Relaxed structures: P2/c InNbO4(110) on Fm-3m LiCl(100)

2 cells of InNbO4(110) on 6 of LiCl(100), with [001] along [001]; the film is strained by +1.2% and −1.4% in the plane and +0.3% along its normal. The learned potential PET-MAD placed the film on the substrate, for up to three pairs of terminations. DFT then relaxed up to 6 Å on each side of the interface, with the rest of the substrate held and the rest of the film rigid, and the same atoms of each slab alone.

The interface (48 Cl, 20 In, 48 Li, 20 Nb and 80 O atoms), relaxed in r2SCAN+rVV10:
216
Lattice="3.5939 3.5939 0 -10.7818 10.7818 0 0 0 51.84" pbc="T T F"
Cl -3.591 3.591 6.663
Cl 0.003 3.591 6.663
Cl -7.185 7.185 6.663
Cl -3.591 7.185 6.663
Cl -10.779 10.779 6.663
Cl -7.185 10.779 6.663
Li -1.794 1.8 6.839
Li 1.8 1.8 6.839
Li -5.388 5.394 6.839
Li -1.794 5.394 6.839
Li -8.982 8.988 6.839
Li -5.388 8.988 6.839
Li -3.585 3.6 9.204
Li 0.009 3.6 9.204
Li -7.179 7.194 9.204
Li -3.585 7.194 9.204
Li -10.773 10.788 9.204
Li -7.179 10.788 9.204
Cl -1.797 5.388 9.269
Cl 1.797 5.388 9.269
Cl -5.391 8.982 9.269
Cl -1.797 8.982 9.269
Cl -8.985 12.576 9.269
Cl -5.391 12.576 9.269
Cl 0 0 11.788
Li -1.797 1.797 11.788
Li 1.797 1.797 11.788
Cl -3.594 3.594 11.788
Cl 0 3.594 11.788
Li -5.391 5.391 11.788
Li -1.797 5.391 11.788
Cl -7.188 7.188 11.788
Cl -3.594 7.188 11.788
Li -8.985 8.985 11.788
Li -5.391 8.985 11.788
Cl -7.188 10.782 11.788
Li 0 0 14.329
Cl -1.797 1.797 14.329
Cl 1.797 1.797 14.329
Li -3.594 3.594 14.329
Li 0 3.594 14.329
Cl -5.391 5.391 14.329
Cl -1.797 5.391 14.329
Li -7.188 7.188 14.329
Li -3.594 7.188 14.329
Cl -8.985 8.985 14.329
Cl -5.391 8.985 14.329
Li -7.188 10.782 14.329
Cl 0 0 16.871
Li -1.797 1.797 16.871
Li 1.797 1.797 16.871
Cl -3.594 3.594 16.871
Cl 0 3.594 16.871
Li -5.391 5.391 16.871
Li -1.797 5.391 16.871
Cl -7.188 7.188 16.871
Cl -3.594 7.188 16.871
Li -8.985 8.985 16.871
Li -5.391 8.985 16.871
Cl -7.188 10.782 16.871
Li 0 0 19.412
Cl -1.797 1.797 19.412
Cl 1.797 1.797 19.412
Li -3.594 3.594 19.412
Li 0 3.594 19.412
Cl -5.391 5.391 19.412
Cl -1.797 5.391 19.412
Li -7.188 7.188 19.412
Li -3.594 7.188 19.412
Cl -8.985 8.985 19.412
Cl -5.391 8.985 19.412
Li -7.188 10.782 19.412
Li -5.372 5.394 21.723
Li -1.691 1.777 21.928
Cl -3.58 3.667 21.908
Li -1.785 5.475 21.938
Cl -3.609 7.196 21.858
Li -5.437 12.6 21.876
Cl 0.032 3.659 21.991
Li -5.521 8.857 22.018
Cl -3.699 10.637 22.02
Cl -7.181 10.746 22.03
Cl -10.715 10.812 22.118
Li -8.914 12.627 22.315
Li -3.322 3.65 24.225
Cl -1.807 5.632 24.365
Li -3.605 10.031 24.389
Cl -5.486 8.171 24.542
Cl -1.686 2.038 24.692
Li 0.12 0.36 24.817
Cl 1.743 2.161 24.787
Li -0.102 3.942 24.821
Cl -8.802 9.412 25.154
Li -3.33 7.314 26
Cl -4.298 4.581 26.106
Li -6.676 9.332 26.188
O -3.39 9.28 26.152
O 3.351 3.739 26.826
O 0.01 4.617 26.764
O -5.753 10.71 27.076
In -6.553 12.665 27.22
Nb 1.769 4.5 27.44
Nb -4.041 10.176 27.548
In -0.759 6.338 27.671
O -6.664 8.149 27.776
O -2.86 6.558 27.936
O -1.636 2.638 27.981
O -8.324 11.903 27.99
O 1.323 3.667 29.068
O -4.133 9.082 29.096
O -9.235 9.473 29.122
O -3.766 4.107 29.2
Nb -3.418 5.98 29.601
Nb -8.794 11.326 29.635
In -0.666 3.235 29.735
O -1.2 5.306 29.701
O -5.181 6.571 29.836
In -6.114 8.649 29.754
O 0.203 1.204 29.866
O -6.78 10.617 29.957
O -2.463 7.255 30.786
O -4.114 11.297 30.79
O -7.886 12.662 30.815
O -2.275 2.34 30.868
Nb -0.409 6.64 31.049
In -3.129 9.26 31.043
Nb -5.875 12.005 31.019
In 2.286 3.87 31.051
O -3.57 4.873 31.517
O -9.058 10.242 31.547
O 0.278 3.406 31.713
O -5.105 8.753 31.711
O -0.911 6.003 32.749
O -6.302 11.394 32.749
O -0.599 0.932 32.912
O -5.99 6.323 32.912
Nb -0.205 2.8 33.432
In -2.893 5.491 33.406
Nb -5.596 8.191 33.432
In -8.284 10.882 33.406
O -1.953 3.473 33.627
O -7.344 8.864 33.627
O 1.849 2.085 33.664
O -3.542 7.476 33.664
O 0.712 4.158 34.514
O -4.473 4.566 34.545
O -4.679 9.549 34.514
O -9.864 9.957 34.545
Nb 2.765 3.445 34.744
Nb -2.626 8.836 34.744
In 0.063 6.142 34.77
In -5.328 11.533 34.77
O -0.434 1.719 35.264
O -5.825 7.11 35.264
O -1.92 5.63 35.427
O -7.31 11.02 35.427
O 2.291 2.873 36.475
O -3.1 8.264 36.475
O -2.788 3.193 36.638
O -8.179 8.584 36.638
In 0.308 2.361 37.133
In -5.083 7.752 37.133
Nb -2.394 5.061 37.159
Nb -7.785 10.452 37.159
O -0.34 4.346 37.391
O -4.143 5.733 37.354
O -5.731 9.737 37.391
O -9.534 11.124 37.354
O -1.477 6.418 38.241
O -6.868 11.809 38.241
O -1.272 1.436 38.272
O -6.662 6.827 38.272
Nb 0.575 5.705 38.471
In -2.126 8.403 38.496
Nb -4.815 11.096 38.471
In -7.517 13.794 38.496
O -2.624 3.979 38.99
O -8.014 9.37 38.99
O 1.282 2.499 39.154
O -4.109 7.89 39.154
O 0.062 5.11 40.187
O -5.329 10.501 40.187
O -4.979 5.466 40.358
O -10.37 10.857 40.358
Nb 0.819 1.924 40.886
In -1.911 4.613 40.854
Nb -4.572 7.315 40.886
In -7.302 10.004 40.854
O -0.947 2.553 41.076
O -2.53 6.599 41.144
O -6.338 7.944 41.076
O -7.921 11.99 41.144
O 1.736 3.297 41.95
O -3.655 8.688 41.95
O -3.471 3.694 41.966
O -8.862 9.085 41.966
In 1.025 5.254 42.152
Nb -1.617 7.99 42.213
In -4.366 10.645 42.152
Nb -7.008 13.381 42.213
O 0.653 0.869 42.759
O -4.738 6.26 42.759
O -0.89 4.586 42.854
O -6.281 9.977 42.854
O -2.035 7.585 43.946
O -7.426 12.976 43.946
O -2.261 2.329 44.099
O -7.652 7.72 44.099
Nb -1.301 3.801 44.5
Nb -6.692 9.192 44.5
In -3.793 6.714 44.573
In -9.184 12.105 44.573
O 0.282 2.898 45.126
O -5.109 8.289 45.126
O -2.557 5.058 45.19
O -7.948 10.449 45.19

The strained slab of P2/c InNbO4(110) alone (20 In, 20 Nb and 80 O atoms), relaxed in r2SCAN+rVV10:
120
Lattice="3.5939 3.5939 0 -10.7818 10.7818 0 0 0 32" pbc="T T F"
O 2.924 3.44 6.749
O -2.467 8.831 6.749
O 0.079 5.592 6.819
O -5.312 10.983 6.819
Nb 1.663 4.69 7.444
In -1.225 7.179 7.369
Nb -3.728 10.081 7.444
In -6.616 12.569 7.369
O -0.981 2.573 7.847
O -6.372 7.964 7.847
O -2.979 6.306 7.998
O -8.369 11.697 7.998
O 1.256 3.909 9.091
O -4.135 9.301 9.091
O -3.876 4.039 9.195
O -9.267 9.43 9.195
Nb -3.404 5.905 9.734
Nb -8.795 11.296 9.734
In -0.661 3.241 9.795
In -6.052 8.632 9.795
O 0.246 1.212 9.978
O -1.37 5.204 10
O -5.145 6.603 9.978
O -6.76 10.595 10
O -2.497 7.29 10.812
O -7.888 12.681 10.812
O -2.283 2.356 10.881
O -7.674 7.746 10.88
In 2.275 3.889 11.092
Nb -0.455 6.577 11.065
In -3.116 9.28 11.092
Nb -5.846 11.968 11.065
O -3.65 4.836 11.588
O -9.041 10.227 11.588
O 0.3 3.393 11.766
O -5.09 8.784 11.766
O -0.917 6 12.798
O -6.308 11.391 12.798
O -0.605 0.929 12.961
O -5.996 6.32 12.961
Nb -0.211 2.797 13.481
In -2.899 5.488 13.455
Nb -5.602 8.188 13.481
In -8.29 10.879 13.455
O 1.843 2.082 13.713
O -1.959 3.47 13.677
O -3.548 7.473 13.713
O -7.35 8.86 13.677
O 0.706 4.155 14.563
O -4.479 4.563 14.595
O -4.685 9.546 14.563
O -9.87 9.954 14.595
Nb 2.759 3.442 14.793
In 0.057 6.139 14.819
Nb -2.632 8.833 14.793
In -5.334 11.53 14.819
O -0.44 1.716 15.313
O -5.831 7.107 15.313
O -1.926 5.627 15.476
O -7.317 11.018 15.476
O 2.285 2.87 16.524
O -3.106 8.261 16.524
O -2.794 3.19 16.688
O -8.185 8.581 16.688
In 0.302 2.358 17.182
Nb -2.4 5.058 17.208
In -5.089 7.748 17.182
Nb -7.791 10.449 17.208
O -0.346 4.343 17.44
O -4.149 5.73 17.403
O -5.737 9.734 17.44
O -9.54 11.121 17.403
O -1.278 1.433 18.321
O -1.484 6.415 18.29
O -6.669 6.824 18.321
O -6.874 11.806 18.29
Nb 0.569 5.702 18.52
In -2.132 8.4 18.545
Nb -4.822 11.093 18.52
In -7.523 13.791 18.545
O -2.63 3.977 19.039
O -8.021 9.367 19.039
O 1.276 2.496 19.203
O -4.115 7.887 19.203
O 0.056 5.107 20.237
O -5.335 10.498 20.237
O -4.986 5.463 20.407
O -10.376 10.854 20.407
Nb 0.813 1.921 20.935
In -1.918 4.61 20.903
Nb -4.578 7.312 20.935
In -7.308 10.001 20.903
O -0.953 2.55 21.125
O -6.344 7.941 21.125
O -2.536 6.596 21.193
O -7.927 11.987 21.193
O 1.73 3.294 21.999
O -3.477 3.691 22.015
O -3.661 8.685 21.999
O -8.868 9.082 22.015
In 1.019 5.251 22.201
In -4.372 10.642 22.201
Nb -1.623 7.987 22.262
Nb -7.014 13.378 22.262
O 0.647 0.866 22.808
O -4.744 6.257 22.808
O -0.896 4.583 22.903
O -6.287 9.974 22.903
O -2.041 7.582 23.995
O -7.432 12.973 23.995
O -2.267 2.326 24.149
O -7.658 7.717 24.149
Nb -1.307 3.798 24.549
Nb -6.698 9.189 24.549
In -3.799 6.711 24.622
In -9.19 12.102 24.622
O 0.276 2.895 25.175
O -2.563 5.055 25.239
O -5.115 8.286 25.175
O -7.954 10.446 25.239
